Relaxed point defects in KLaSiO4 (Pnma)

Each is one defect in a periodic cell, named by the atoms that it adds and removes. Nearby atoms may have rearranged, and its site needn't be the most stable one. Unless it was free, the lattice is the bulk crystal's, which may come from another functional.

La in place of one O atom (K16La17O63Si16, charge -3), loosely relaxed in r2SCAN:
112
Lattice="0 -6.8995 -11.0107 0 6.8995 -11.0107 11.8872 -6.8995 0" pbc="T T T"
K 11.832 -6.92 -21.917
La 9.373 -5.151 -19.351
K 5.88 -3.595 -19.184
La 2.436 -2.004 -19.101
O 0.183 -1.768 -18.632
O 9.777 -7.331 -18.312
O 7.569 -5.179 -17.85
O 3.87 -0.529 -17.526
O 3.893 -3.09 -17.416
O 6.212 -1.805 -17.064
Si 4.618 -1.771 -16.736
K 0.054 0.088 -16.637
La 8.499 -1.765 -16.508
La 3.454 -5.203 -16.284
Si 7.331 -5.178 -16.25
O 5.755 -5.179 -15.884
O 8.086 -6.45 -15.511
O 8.08 -3.9 -15.508
O 10.381 -8.565 -15.166
O 4.34 -1.691 -15.147
O 10.379 -1.733 -15.089
O 1.934 -3.891 -14.742
O 2.054 0.47 -14.747
O 2.06 3.054 -14.675
O 11.62 -5.146 -14.434
Si 1.175 -5.203 -14.079
Si 1.305 1.742 -13.997
K 5.992 -6.92 -13.762
La 9.374 -5.164 -13.79
K 5.928 -3.408 -13.804
K 5.963 0 -13.783
La 2.469 -1.702 -13.719
Si 10.558 -8.6 -13.561
Si 10.548 -1.719 -13.476
O 0.227 -1.7 -13.09
O 0.219 5.182 -13.016
O 9.793 -9.9 -12.866
O 9.783 -7.34 -12.815
O 9.777 -3.001 -12.762
O 9.762 -0.438 -12.781
O 1.3 -5.249 -12.467
O 7.417 -5.12 -12.365
O 1.511 1.703 -12.392
O 3.867 -0.361 -12.052
O 3.936 -7.427 -12.019
O 3.815 -2.877 -12.012
O 3.851 3.855 -11.851
O 6.167 -1.681 -11.679
O 6.215 -8.678 -11.594
La 3.432 -5.178 -11.497
Si 4.589 -1.631 -11.272
Si 4.638 -8.657 -11.167
La 8.476 -8.681 -11.156
La 8.402 -1.739 -11.082
K 11.853 -10.341 -11.041
K 11.854 -6.93 -10.964
K 11.876 -3.471 -10.977
La 3.421 1.679 -10.94
Si 7.251 -5.204 -10.757
Si 7.258 1.73 -10.746
O 5.696 -5.349 -10.258
O 5.688 1.694 -10.317
O 8.167 -6.446 -10.15
O 8.045 0.448 -10.055
O 7.998 -10.784 -10.001
O 7.957 -3.898 -10.017
O 4.384 -1.596 -9.669
O 10.265 -8.692 -9.617
O 10.261 -1.783 -9.614
O 4.496 -8.586 -9.544
O 2.022 -3.718 -9.383
O 2.071 2.91 -9.287
O 2.071 0.37 -9.21
O 11.611 -11.955 -8.86
O 11.643 -5.222 -8.834
Si 1.361 -5.12 -8.659
La 3.88 -5.965 -8.498
Si 1.348 1.651 -8.474
La 9.375 -5.134 -8.356
K 6.663 -7.42 -8.285
K 6.017 -3.32 -8.211
La 2.514 -1.789 -8.183
K 5.95 0.007 -8.197
Si 10.503 -8.634 -8.016
Si 10.491 -1.738 -8.015
O 0.193 -1.683 -7.619
O 9.687 -7.355 -7.339
O 9.73 -3.006 -7.272
O 9.781 -9.906 -7.235
O 1.759 -5.001 -7.009
O 7.483 -5.226 -6.899
O 1.621 1.753 -6.886
O 3.828 -2.909 -6.393
O 3.859 -0.362 -6.433
O 6.172 -1.663 -6.028
Si 4.579 -1.637 -5.677
K 11.838 -6.871 -5.596
K 11.824 -3.47 -5.55
La 8.453 -1.691 -5.554
K 0.051 -3.447 -5.546
La 3.502 -5.091 -5.361
Si 7.307 -5.184 -5.289
O 5.754 -5.154 -4.81
O 8.059 -6.468 -4.554
O 8.086 -3.9 -4.59
O 4.321 -1.651 -4.077
O 1.924 0.396 -3.763
O 11.506 -5.19 -3.545
La 9.33 -5.187 -2.83
K 5.936 -3.403 -2.756
La 2.477 -1.703 -2.598
O 7.466 -5.121 -1.341

La in place of one O atom (K16La17O63Si16, charge +2, atomic moments summing to 0.5 μB), loosely relaxed in r2SCAN:
112
Lattice="0 -6.8995 -11.0107 0 6.8995 -11.0107 11.8872 -6.8995 0" pbc="T T T"
La 9.373 -5.148 -19.35
K 5.946 -3.478 -19.199
La 2.539 -1.666 -19.222
O 0.283 -1.729 -18.626
O 9.872 -7.3 -18.331
O 7.547 -5.381 -17.735
O 3.85 -2.993 -17.505
O 3.871 -0.435 -17.495
O 6.195 -1.756 -17.11
Si 4.604 -1.725 -16.753
La 8.473 -1.755 -16.573
K 11.886 -3.479 -16.52
K 0.081 -0.028 -16.487
La 3.372 -5.076 -16.393
Si 7.276 -5.265 -16.145
O 5.695 -5.198 -15.697
O 8.096 -3.991 -15.493
O 7.857 -6.569 -15.274
O 4.35 -1.72 -15.155
O 10.196 -8.527 -15.078
O 10.302 -1.778 -15.088
O 2.008 -3.837 -14.754
O 2.166 0.494 -14.733
O 2.176 3.048 -14.688
O 11.695 -5.151 -14.391
K 7.427 -9.273 -13.957
Si 1.307 -5.126 -13.995
Si 1.39 1.754 -13.985
La 9.425 -5.19 -13.77
K 6.061 -0.092 -13.807
K 6.01 -3.27 -13.733
La 2.523 -1.689 -13.672
La 5.71 -6.621 -13.606
Si 10.534 -8.597 -13.486
Si 10.497 -1.754 -13.483
O 0.233 -1.689 -13.15
O 0.19 5.191 -13.067
O 9.771 -9.891 -12.782
O 9.702 -0.473 -12.79
O 9.784 -7.339 -12.692
O 9.756 -3.038 -12.739
O 7.402 -5.375 -12.404
O 1.548 -5.1 -12.391
O 1.61 1.739 -12.382
O 3.857 -7.252 -12.03
O 3.87 -0.323 -11.979
O 6.078 -8.572 -11.88
O 3.809 -2.872 -11.925
O 3.613 4.014 -11.856
O 6.174 -1.641 -11.587
Si 4.55 -8.568 -11.263
Si 4.589 -1.601 -11.208
K 11.842 -13.704 -11.032
La 8.476 -8.549 -10.954
La 3.391 -5.037 -11.008
K 0.007 -3.381 -10.99
La 8.445 -1.72 -11.026
K 0.059 -0.001 -10.978
K 0.038 3.475 -10.972
Si 7.042 -5.207 -10.757
La 3.359 1.731 -10.8
Si 7.253 1.832 -10.796
O 5.668 1.825 -10.398
O 7.951 -3.921 -10.135
O 8.035 0.545 -10.101
O 7.996 -10.704 -10.007
O 7.909 -6.473 -10.004
O 4.473 -8.528 -9.658
O 10.372 -1.654 -9.662
O 10.333 -8.572 -9.584
O 4.337 -1.61 -9.604
O 2.1 -6.402 -9.288
O 2.128 -3.825 -9.206
O 2.08 0.465 -9.128
O 2.082 3.026 -9.13
O 11.651 -12.008 -8.891
O 11.619 -5.16 -8.874
Si 1.357 -5.13 -8.523
La 9.322 -5.177 -8.39
Si 1.295 1.749 -8.415
K 5.917 0.057 -8.269
K 5.952 -6.91 -8.177
K 5.901 -3.412 -8.209
La 2.524 -1.682 -8.069
Si 10.61 -1.696 -8.066
Si 10.549 -8.599 -7.975
O 0.236 -1.71 -7.556
O 9.775 -2.958 -7.389
O 9.771 -9.9 -7.288
O 9.76 -7.334 -7.257
O 1.615 -5.168 -6.918
O 7.491 -5.196 -6.925
O 1.507 1.735 -6.812
O 3.894 -0.364 -6.35
O 3.846 -2.915 -6.257
O 6.231 -1.691 -6.129
La 8.522 -1.634 -5.754
Si 4.677 -1.629 -5.63
K 11.824 -6.877 -5.471
La 3.449 -5.183 -5.465
K 11.763 -3.451 -5.484
Si 7.341 -5.173 -5.313
O 5.77 -5.11 -4.855
O 8.241 -3.926 -4.706
O 8.06 -6.472 -4.562
O 4.602 -1.533 -3.979
O 2.065 0.474 -3.693
O 11.609 -5.179 -3.358
La 9.372 -5.226 -2.831
La 2.397 -1.68 -2.667
K 5.098 -4.095 -2.522
O 7.45 -4.978 -1.402

La in place of one O atom (K16La17O63Si16, charge +4, atomic moments summing to 0.4 μB), relaxed in r2SCAN:
112
Lattice="0 -6.8995 -11.0107 0 6.8995 -11.0107 11.8872 -6.8995 0" pbc="T T T"
La 9.321 -5.158 -19.302
K 5.903 -3.485 -19.221
La 2.546 -1.655 -19.241
O 0.303 -1.722 -18.636
O 9.872 -7.312 -18.326
O 7.448 -5.456 -17.705
O 3.835 -2.972 -17.513
O 3.897 -0.419 -17.527
O 6.195 -1.785 -17.091
Si 4.6 -1.709 -16.757
La 8.476 -1.752 -16.57
La 3.327 -5.058 -16.485
K 11.868 -3.499 -16.536
K 0.094 -0.038 -16.488
K 11.78 -10.315 -16.442
Si 7.219 -5.288 -16.119
O 5.642 -5.156 -15.607
O 8.106 -4.045 -15.51
O 7.733 -6.608 -15.213
O 4.33 -1.676 -15.163
O 10.161 -8.467 -15.077
O 10.291 -1.817 -15.085
O 2.075 -3.844 -14.729
O 2.173 0.501 -14.732
O 2.165 3.057 -14.71
O 11.69 -5.152 -14.388
K 7.438 -9.31 -13.992
Si 1.371 -5.124 -13.965
Si 1.391 1.762 -13.999
La 9.45 -5.184 -13.801
K 6.116 -3.141 -13.819
K 6.027 -0.033 -13.773
La 5.66 -6.682 -13.742
La 2.523 -1.679 -13.672
Si 10.517 -8.558 -13.491
Si 10.483 -1.776 -13.483
O 0.218 -1.666 -13.171
O 0.175 5.186 -13.067
O 9.764 -9.864 -12.791
O 9.694 -0.485 -12.801
O 9.754 -7.307 -12.685
O 9.738 -3.058 -12.732
O 7.21 -5.296 -12.408
O 1.595 -5.073 -12.351
O 1.628 1.769 -12.397
O 3.949 -7.1 -12.07
O 6.094 -8.505 -11.952
O 3.943 -3.025 -12.01
O 3.804 -0.442 -11.906
O 3.609 4.137 -11.854
O 6.19 -1.642 -11.574
Si 4.578 -8.459 -11.29
Si 4.603 -1.716 -11.213
K 11.804 -13.688 -11.038
K 11.837 -10.289 -10.994
La 8.493 -8.621 -10.965
La 8.458 -1.653 -11.025
K 0.079 -0.012 -10.988
K 0.042 3.486 -10.967
La 3.307 -5.007 -10.875
Si 7.244 -5.19 -10.783
La 3.346 1.723 -10.821
Si 7.245 1.838 -10.809
O 5.65 1.823 -10.455
O 7.95 -3.896 -10.105
O 8.022 0.556 -10.101
O 7.965 -10.705 -9.989
O 7.91 -6.472 -10.029
O 4.512 -8.378 -9.691
O 10.368 -1.66 -9.657
O 10.317 -8.55 -9.579
O 4.325 -1.833 -9.616
O 2.039 -6.388 -9.286
O 2.035 -3.836 -9.206
O 2.12 0.46 -9.121
O 2.116 3.017 -9.132
O 11.58 -12.021 -8.861
O 11.642 -5.17 -8.922
Si 1.278 -5.139 -8.491
Si 1.307 1.743 -8.436
La 9.396 -5.179 -8.318
K 5.872 -0.004 -8.341
K 6.035 -6.948 -8.123
K 5.926 -3.46 -8.135
La 2.508 -1.702 -8.07
Si 10.629 -1.697 -8.065
Si 10.546 -8.6 -7.97
O 0.233 -1.724 -7.558
O 9.813 -2.97 -7.376
O 9.745 -9.892 -7.295
O 9.782 -7.325 -7.236
O 1.593 -5.172 -6.904
O 7.53 -5.214 -6.909
O 1.457 1.733 -6.824
O 3.839 -2.924 -6.271
O 3.896 -0.368 -6.344
O 6.231 -1.705 -6.141
La 8.525 -1.64 -5.774
Si 4.678 -1.646 -5.65
La 3.457 -5.193 -5.468
K 11.86 -6.925 -5.427
Si 7.362 -5.176 -5.296
O 5.79 -5.074 -4.849
O 8.297 -3.942 -4.713
O 8.056 -6.481 -4.533
O 4.628 -1.56 -3.988
O 2.2 0.498 -3.626
O 11.678 -5.211 -3.327
La 9.403 -5.23 -2.842
La 2.361 -1.71 -2.662
K 5.08 -4.065 -2.506
O 7.481 -4.952 -1.408

La in place of one K atom (K15La17O64Si16, charge +2), loosely relaxed in r2SCAN:
112
Lattice="0 -6.8995 -11.0107 0 6.8995 -11.0107 11.8872 -6.8995 0" pbc="T T T"
O 4.357 -1.697 -20.676
La 9.309 -5.125 -19.328
K 5.939 -3.446 -19.283
La 2.549 -1.792 -19.184
O 0.278 -1.701 -18.599
O 9.831 -7.284 -18.338
O 1.477 1.593 -18.054
O 7.495 -5.173 -17.877
O 3.873 -3.025 -17.478
O 3.88 -0.464 -17.537
O 6.226 -1.736 -17.141
Si 4.637 -1.732 -16.769
K 11.844 -6.907 -16.474
La 8.481 -1.694 -16.521
La 3.438 -5.191 -16.387
Si 7.291 -5.169 -16.269
O 5.715 -5.178 -15.85
O 8.073 -6.449 -15.558
O 8.067 -3.885 -15.549
O 4.362 -1.706 -15.174
O 10.269 -8.66 -15.142
O 2.088 0.466 -14.796
O 2.078 3.02 -14.784
O 2.107 -3.962 -14.579
O 11.632 -5.14 -14.395
Si 1.278 -5.254 -13.978
Si 1.337 1.735 -14.037
K 6.003 -6.923 -13.773
La 9.355 -5.157 -13.835
K 5.952 -3.424 -13.802
K 5.886 0.04 -13.76
La 2.517 -1.696 -13.721
Si 10.531 -8.614 -13.543
Si 10.589 -1.658 -13.388
O 0.234 -1.683 -13.177
O 9.809 -9.901 -12.777
O 9.767 -7.336 -12.814
O 0.264 5.243 -12.824
O 9.756 -2.916 -12.732
O 9.956 -0.337 -12.565
O 7.519 -5.125 -12.356
O 1.598 1.725 -12.439
O 1.365 -5.383 -12.331
O 3.854 -7.331 -12.016
O 3.832 -3.038 -12.017
O 3.804 -0.47 -11.987
O 3.853 3.899 -11.995
O 6.162 -1.73 -11.688
O 6.19 -8.615 -11.647
Si 4.607 -8.613 -11.266
Si 4.581 -1.748 -11.276
La 8.46 -8.627 -11.087
La 0.011 -6.896 -11.013
La 3.507 -5.175 -10.995
K 11.797 -3.649 -11.01
K 0.094 -3.258 -11.019
La 8.369 -1.733 -11.038
K 0.002 -0.004 -11.013
La 3.432 1.722 -10.942
Si 7.304 -5.156 -10.753
Si 7.284 1.71 -10.764
O 5.701 1.711 -10.382
O 5.721 -5.174 -10.343
O 8.038 -10.803 -10.034
O 8.082 -6.433 -10.043
O 8.056 -3.868 -10.012
O 8.039 0.428 -10.015
O 4.367 -1.78 -9.673
O 10.523 -1.518 -9.698
O 10.293 -8.63 -9.589
O 1.938 -6.567 -9.458
O 2.133 -3.987 -9.294
O 2.08 2.996 -9.252
O 11.624 -12.146 -9.201
O 2.122 0.433 -9.213
O 11.655 -5.221 -8.851
Si 1.3 -5.245 -8.64
Si 1.357 1.711 -8.484
K 6.003 -6.941 -8.266
La 9.371 -5.209 -8.306
K 5.884 0.019 -8.257
K 5.938 -3.479 -8.226
La 2.534 -1.744 -8.193
Si 10.554 -8.638 -7.991
Si 10.608 -1.65 -8.05
O 0.258 -1.763 -7.632
O 9.779 -2.941 -7.447
O 9.812 -9.922 -7.241
O 9.803 -7.369 -7.233
O 7.528 -5.197 -6.852
O 1.62 1.759 -6.886
O 3.821 -3.016 -6.479
O 3.816 -0.453 -6.467
O 6.173 -1.724 -6.176
Si 4.597 -1.733 -5.757
La 8.448 -1.712 -5.633
K 0.045 0.005 -5.554
La 3.411 -5.204 -5.504
K 0.002 -3.451 -5.507
K 0 3.449 -5.507
Si 7.253 -5.172 -5.257
O 5.664 -5.167 -4.885
O 8.01 -6.439 -4.487
O 8.017 -3.878 -4.548
O 4.392 -1.731 -4.149
O 10.413 -8.495 -3.974
O 2.055 0.38 -3.69
O 11.608 -5.203 -3.43
La 9.34 -5.109 -2.85
K 5.95 -3.459 -2.745
La 2.578 -1.774 -2.696
O 7.537 -5.207 -1.353

La in place of one K atom (K15La17O64Si16, charge +1, atomic moments summing to 0.4 μB), loosely relaxed in r2SCAN:
112
Lattice="0 -6.8995 -11.0107 0 6.8995 -11.0107 11.8872 -6.8995 0" pbc="T T T"
La 9.345 -5.144 -19.378
K 5.927 -3.453 -19.268
La 2.522 -1.75 -19.268
O 0.26 -1.697 -18.612
O 9.813 -7.285 -18.305
O 7.52 -5.17 -17.892
O 3.831 -3.019 -17.505
O 3.856 -0.444 -17.549
O 6.188 -1.738 -17.15
Si 4.592 -1.728 -16.795
La 8.461 -1.709 -16.56
K 11.877 -6.885 -16.508
La 3.424 -5.187 -16.41
Si 7.294 -5.172 -16.289
O 5.712 -5.181 -15.886
O 8.062 -6.451 -15.563
O 8.05 -3.887 -15.553
O 4.333 -1.708 -15.193
O 10.3 -8.609 -15.15
O 10.345 -1.685 -15.043
O 2.093 0.468 -14.774
O 2.083 3.028 -14.766
O 2.118 -3.957 -14.594
O 11.634 -5.147 -14.41
Si 1.306 -5.26 -13.991
Si 1.333 1.742 -14.032
K 5.999 -6.925 -13.794
La 9.358 -5.159 -13.838
K 5.93 -3.438 -13.814
K 5.892 0.021 -13.776
La 2.509 -1.699 -13.71
Si 10.532 -8.592 -13.547
Si 10.547 -1.719 -13.446
O 0.23 -1.696 -13.159
O 0.227 5.243 -12.95
O 9.774 -9.869 -12.809
O 9.78 -7.313 -12.807
O 9.765 -2.987 -12.743
O 9.864 -0.427 -12.641
O 1.443 -5.41 -12.355
O 7.502 -5.134 -12.361
O 1.578 1.739 -12.431
O 7.481 1.686 -12.354
O 3.914 -7.324 -12.026
O 3.829 -3.031 -12.009
O 3.807 -0.469 -11.984
O 3.881 3.903 -11.992
O 6.229 -8.626 -11.675
O 6.163 -1.736 -11.704
Si 4.65 -8.612 -11.276
Si 4.587 -1.746 -11.272
La 8.48 -8.628 -11.082
La 8.383 -1.727 -11.059
La 3.503 -5.177 -10.975
K 11.853 -3.551 -10.987
K 0.037 -3.353 -11.042
K 0.002 -0.004 -11.013
La 3.414 1.723 -10.947
Si 7.301 -5.157 -10.756
Si 7.24 1.709 -10.753
O 5.661 1.722 -10.354
O 5.725 -5.167 -10.325
O 8.007 -10.806 -10.037
O 8.082 -6.434 -10.045
O 8.061 -3.872 -10.02
O 7.974 0.42 -10.003
O 4.409 -8.589 -9.675
O 4.386 -1.769 -9.667
O 10.446 -1.494 -9.672
O 10.313 -8.642 -9.595
O 2.027 -6.476 -9.388
O 2.125 -3.916 -9.285
O 2.109 0.411 -9.22
O 2.115 2.964 -9.219
O 11.664 -12.145 -9.077
O 11.658 -5.208 -8.869
Si 1.344 -5.185 -8.582
Si 1.356 1.689 -8.48
K 5.999 -6.923 -8.251
La 9.379 -5.206 -8.317
K 5.961 -3.465 -8.214
La 2.529 -1.745 -8.189
K 5.888 0.021 -8.234
Si 10.556 -8.645 -7.994
Si 10.582 -1.645 -8.036
O 0.255 -1.756 -7.615
O 9.769 -2.947 -7.433
O 9.807 -9.93 -7.26
O 9.797 -7.37 -7.253
O 1.545 -5.217 -6.985
O 1.587 1.707 -6.877
O 7.557 -5.195 -6.832
O 3.839 -3.015 -6.475
O 3.825 -0.453 -6.464
O 6.177 -1.722 -6.14
Si 4.594 -1.731 -5.738
La 8.462 -1.718 -5.615
La 3.431 -5.19 -5.467
K 0.001 -3.45 -5.507
K 0.012 -0.018 -5.518
K 0 3.448 -5.506
Si 7.299 -5.175 -5.231
O 5.702 -5.165 -4.877
O 8.033 -6.459 -4.476
O 8.059 -3.883 -4.521
O 4.369 -1.734 -4.134
O 2.074 0.381 -3.723
O 11.627 -5.207 -3.415
La 9.368 -5.152 -2.761
K 5.961 -3.452 -2.76
La 2.544 -1.757 -2.652
La 0.002 0.001 -0.003

Si in place of one O atom (K16La16O63Si17, charge +2), loosely relaxed in r2SCAN:
112
Lattice="0 -6.8995 -11.0107 0 6.8995 -11.0107 11.8872 -6.8995 0" pbc="T T T"
Si 0.327 -0.598 -20.297
O 11.803 -5.834 -19.992
La 9.315 -5.155 -19.313
K 6.014 -3.414 -19.275
La 2.751 -1.867 -19.183
O 0.191 -1.424 -18.702
O 9.682 -7.276 -18.1
O 7.524 -5.177 -17.877
O 1.461 1.732 -17.81
O 3.942 -3.037 -17.475
O 3.858 -0.477 -17.463
O 6.228 -1.701 -17.163
Si 4.661 -1.728 -16.731
La 8.481 -1.734 -16.602
La 3.446 -5.215 -16.47
K 0.018 3.455 -16.474
Si 7.29 -5.18 -16.264
K 0.004 -0.042 -16.322
O 5.712 -5.182 -15.88
O 8.065 -3.906 -15.553
O 8.037 -6.462 -15.521
O 10.281 -1.844 -15.156
O 10.303 -8.772 -15.086
O 4.423 -1.725 -15.136
O 2.069 -3.806 -14.912
O 2.135 0.468 -14.686
O 2.123 3.038 -14.704
O 11.673 -5.163 -14.354
Si 1.401 -5.058 -14.075
Si 1.371 1.758 -13.969
K 5.944 -6.883 -13.764
La 9.39 -5.166 -13.825
K 6.004 -3.428 -13.798
K 5.999 -0.006 -13.773
La 2.541 -1.726 -13.699
Si 10.488 -1.756 -13.561
Si 10.568 -8.679 -13.486
O 0.176 5.304 -13.174
O 0.264 -1.704 -13.11
O 9.597 -0.494 -12.936
O 9.761 -7.388 -12.825
O 9.865 -9.957 -12.691
O 9.821 -3.021 -12.729
O 1.727 -4.914 -12.49
O 7.545 -5.135 -12.36
O 1.605 1.772 -12.369
O 3.887 -7.283 -11.977
O 3.938 -3.008 -12.043
O 3.882 -0.444 -11.985
O 3.824 3.942 -11.929
O 6.205 -8.627 -11.678
O 6.235 -1.697 -11.65
Si 4.632 -8.58 -11.262
Si 4.645 -1.723 -11.274
La 8.477 -8.616 -11.089
K 11.846 -6.805 -11.066
La 8.442 -1.698 -11.127
La 3.529 -5.109 -10.997
K 0.108 3.561 -11.033
K 0.14 -3.312 -10.918
La 3.441 1.707 -10.929
Si 7.342 -5.123 -10.757
Si 7.298 1.739 -10.753
O 5.765 -5.098 -10.342
O 5.721 1.744 -10.348
O 8.075 -10.796 -10.002
O 8.085 -6.419 -10.031
O 8.137 -3.846 -10.036
O 8.057 0.449 -10.021
O 4.373 -1.797 -9.679
O 10.345 -8.6 -9.626
O 4.448 -8.53 -9.642
O 10.473 -1.241 -9.504
O 2.095 -4.154 -9.236
O 2.087 0.385 -9.224
O 2.172 2.95 -9.185
O 11.665 -5.127 -8.925
Si 1.351 1.677 -8.497
Si 1.587 -5.483 -8.383
La 9.408 -5.24 -8.333
K 5.907 -0.003 -8.253
K 5.96 -6.818 -8.215
K 5.995 -3.419 -8.231
La 2.53 -1.802 -8.189
Si 10.587 -8.637 -8.026
Si 10.411 -1.58 -7.88
O 0.278 -1.774 -7.631
O 9.787 -2.949 -7.35
O 9.835 -9.95 -7.338
O 9.836 -7.373 -7.267
O 7.564 -5.125 -6.868
O 1.546 1.695 -6.89
O 3.837 -3.041 -6.472
O 3.802 -0.489 -6.511
O 6.155 -1.719 -6.121
Si 4.568 -1.745 -5.74
K 11.853 -3.5 -5.555
La 3.419 -5.194 -5.403
La 8.368 -1.73 -5.441
K 0.049 -0.079 -5.433
Si 7.273 -5.187 -5.278
O 5.694 -5.222 -4.896
O 8.071 -6.451 -4.57
O 7.973 -3.897 -4.492
O 4.325 -1.714 -4.14
O 2.159 0.518 -3.705
O 11.676 -5.165 -3.34
La 9.318 -5.105 -2.891
K 5.841 -3.5 -2.733
La 2.498 -1.686 -2.634
O 7.542 -5.143 -1.342
K 11.584 -6.271 -0.789

Si in place of one O atom (K16La16O63Si17, charge +4), loosely relaxed in r2SCAN:
112
Lattice="0 -6.8995 -11.0107 0 6.8995 -11.0107 11.8872 -6.8995 0" pbc="T T T"
Si 0.371 -0.237 -20.054
O 11.713 -5.508 -19.798
La 9.123 -5.256 -19.327
K 6.044 -3.361 -19.318
La 2.707 -2.004 -19.103
O 0.236 -1.209 -18.595
O 9.624 -7.324 -18.136
O 7.393 -5.24 -17.861
O 3.979 -3.049 -17.464
O 3.817 -0.489 -17.524
O 6.228 -1.657 -17.171
Si 4.663 -1.7 -16.746
La 8.483 -1.748 -16.626
La 3.465 -5.212 -16.444
K 11.819 -6.833 -16.274
Si 7.244 -5.196 -16.239
K 0.035 3.596 -16.213
O 5.682 -5.186 -15.793
O 8.055 -3.907 -15.592
O 8.011 -6.472 -15.506
O 4.406 -1.673 -15.158
O 10.274 -8.698 -15.141
O 10.203 -1.774 -15.109
O 2.092 -3.806 -14.899
O 2.126 0.472 -14.712
O 2.172 3.026 -14.683
O 11.68 -5.112 -14.306
Si 1.434 -5.049 -14.045
Si 1.388 1.756 -13.96
La 9.368 -5.164 -13.818
K 6.013 -3.411 -13.807
K 5.974 0.004 -13.8
K 5.934 -6.873 -13.703
La 2.547 -1.715 -13.708
Si 10.541 -8.647 -13.542
Si 10.469 -1.742 -13.52
O 0.245 -1.696 -13.189
O 0.185 5.258 -13.216
O 9.817 -9.931 -12.777
O 9.75 -7.373 -12.839
O 9.635 -0.481 -12.836
O 9.807 -3.017 -12.707
O 1.788 -4.918 -12.467
O 1.623 1.742 -12.363
O 7.562 -5.144 -12.332
O 3.957 -3.033 -12.042
O 3.884 -0.473 -11.952
O 3.85 -7.267 -11.942
O 3.795 3.958 -11.912
O 6.26 -1.711 -11.686
O 6.163 -8.618 -11.597
Si 4.679 -1.754 -11.294
Si 4.582 -8.565 -11.219
La 8.454 -8.652 -11.134
K 11.836 -6.831 -11.121
K 0.107 -3.347 -11.138
La 8.436 -1.748 -11.1
La 3.556 -5.087 -10.962
La 3.452 1.711 -10.959
K 0.125 3.576 -11.049
Si 7.257 1.718 -10.809
Si 7.372 -5.159 -10.727
O 5.695 1.741 -10.363
O 5.792 -5.127 -10.312
O 8.054 -10.835 -10.062
O 7.992 0.407 -10.076
O 8.121 -6.47 -10.018
O 8.185 -3.898 -9.995
O 10.38 -8.746 -9.698
O 4.452 -1.851 -9.679
O 4.334 -8.502 -9.603
O 10.712 -0.995 -9.486
O 2.106 -4.088 -9.216
O 2.071 0.351 -9.196
O 2.175 2.932 -9.207
O 11.693 -5.143 -9.018
Si 1.344 1.671 -8.509
La 9.502 -5.343 -8.369
La 2.686 -1.711 -8.273
K 5.897 -0.018 -8.284
K 5.964 -6.84 -8.234
K 6.079 -3.498 -8.17
Si 10.581 -8.967 -8.126
Si 0.943 -4.397 -8.143
O 0.233 -2.862 -7.957
Si 10.483 -1.542 -7.898
O 9.957 -2.987 -7.534
O 9.592 -10.045 -7.401
O 10.373 -7.6 -7.273
O 7.699 -5.277 -6.879
O 1.518 1.731 -6.902
O 1.387 -4.996 -6.744
O 3.817 -3.023 -6.513
O 3.803 -0.48 -6.537
O 6.145 -1.728 -6.15
Si 4.567 -1.744 -5.76
K 11.84 -3.467 -5.483
La 8.354 -1.72 -5.466
La 3.423 -5.193 -5.421
Si 7.32 -5.234 -5.3
K 0.071 -0.025 -5.292
O 5.719 -5.217 -5.001
O 8.017 -3.924 -4.552
O 8.074 -6.489 -4.535
O 4.326 -1.707 -4.164
O 2.174 0.521 -3.686
O 11.701 -5.152 -3.261
La 9.316 -5.141 -2.861
K 5.848 -3.478 -2.76
La 2.532 -1.688 -2.642
O 7.486 -5.151 -1.395
K 11.705 -6.384 -0.76
